Relaxed structures from a DFT study of the aqueous cleavage of the Si-N bond of Si(OH)3-NHBH2 (a cluster model of SiBN) by H3PO4; 3 further explicit waters

They can include metastable forms and fragments. Learned potentials proposed many of the starting structures.

The reactants' complex (1 B, 15 H, 1 N, 10 O, 1 P and 1 Si atoms, singlet), relaxed in B3LYP-D4 in a continuum of water:
29
pbc="F F F"
B 1.246 -3.8 1.774
N 1.074 -2.479 2.219
Si 0.33 -1.179 1.362
O 0.785 0.18 2.143
O -1.292 -1.398 1.339
O 0.801 -1.142 -0.219
O -0.961 -0.845 -2.087
P -1.877 0.4 -1.821
O -3.118 0.202 -2.776
O -1.243 1.667 -2.475
O -2.212 0.554 -0.374
O 2.593 0.6 -1.018
O 0.737 2.643 -1.123
O -0.673 2.251 1.136
H 0.876 -4.106 0.664
H 1.762 -4.619 2.498
H 1.392 -2.264 3.165
H 0.309 1.009 1.887
H -1.782 -0.766 0.762
H 1.553 -0.528 -0.484
H -0.259 -1.011 -1.369
H -3.697 -0.549 -2.554
H -0.447 2.075 -1.983
H 3.28 0.806 -0.366
H 2.02 1.403 -1.056
H 0.995 3.552 -1.344
H 0.31 2.679 -0.228
H -1.374 1.749 0.654
H -1.128 2.916 1.675

The products' complex (1 B, 15 H, 1 N, 10 O, 1 P and 1 Si atoms, singlet), relaxed in B3LYP-D4 in a continuum of water:
29
pbc="F F F"
B -1.168 2.532 -2.91
N -1.241 1.184 -2.594
Si 1.311 0.733 -0.013
O 2.426 0.121 1.017
O 0.648 2.093 0.539
O 2.05 0.912 -1.452
O -2.348 -0.286 0.078
P -1.147 -1.051 0.483
O -0.958 -1.022 2.042
O -1.198 -2.53 -0.008
O 0.189 -0.476 -0.129
O 0.819 -3.892 0.811
O -1.977 2.407 0.621
O 1.449 -1.911 2.628
H -0.579 2.882 -3.908
H -1.696 3.347 -2.188
H -1.72 0.817 -1.773
H 3.222 0.629 1.237
H -0.346 2.237 0.568
H -0.824 0.455 -3.168
H 1.185 -3.282 1.494
H -0.081 -1.392 2.381
H -0.395 -3.11 0.273
H 1.582 1.388 -2.156
H 1.514 -3.975 0.139
H -2.258 1.482 0.427
H -2.224 2.912 -0.17
H 1.982 -1.207 2.193
H 1.782 -1.997 3.535

An intermediate (1 B, 15 H, 1 N, 10 O, 1 P and 1 Si atoms, singlet), relaxed in B3LYP-D4 in a continuum of water:
29
pbc="F F F"
B -3.281 0.656 -0.672
N -2.046 0.408 -0.061
Si -0.981 -0.988 -0.102
O -2.006 -2.064 -0.953
O 0.247 -0.984 -1.288
O -0.84 -2.053 1.192
O 2.252 -0.249 2.417
P 1.717 0.33 1.084
O 2.12 1.82 1.146
O 2.468 -0.355 -0.118
O 0.23 0.119 0.904
O 1.712 3.176 -0.926
O 0.445 1.503 -2.595
O 1.024 -2.347 3.095
H -3.815 1.731 -0.513
H -3.823 -0.175 -1.363
H -1.672 1.189 0.476
H -2.572 -1.664 -1.629
H 0.091 -1.627 -1.997
H -1.39 -2.843 1.074
H 1.785 -1.125 2.741
H 1.967 2.388 0.275
H 1.787 -0.715 -0.764
H 2.546 3.427 -1.353
H 1.245 2.576 -1.575
H 0.366 0.628 -2.154
H -0.469 1.787 -2.747
H 0.614 -2.259 3.97
H 0.277 -2.289 2.439
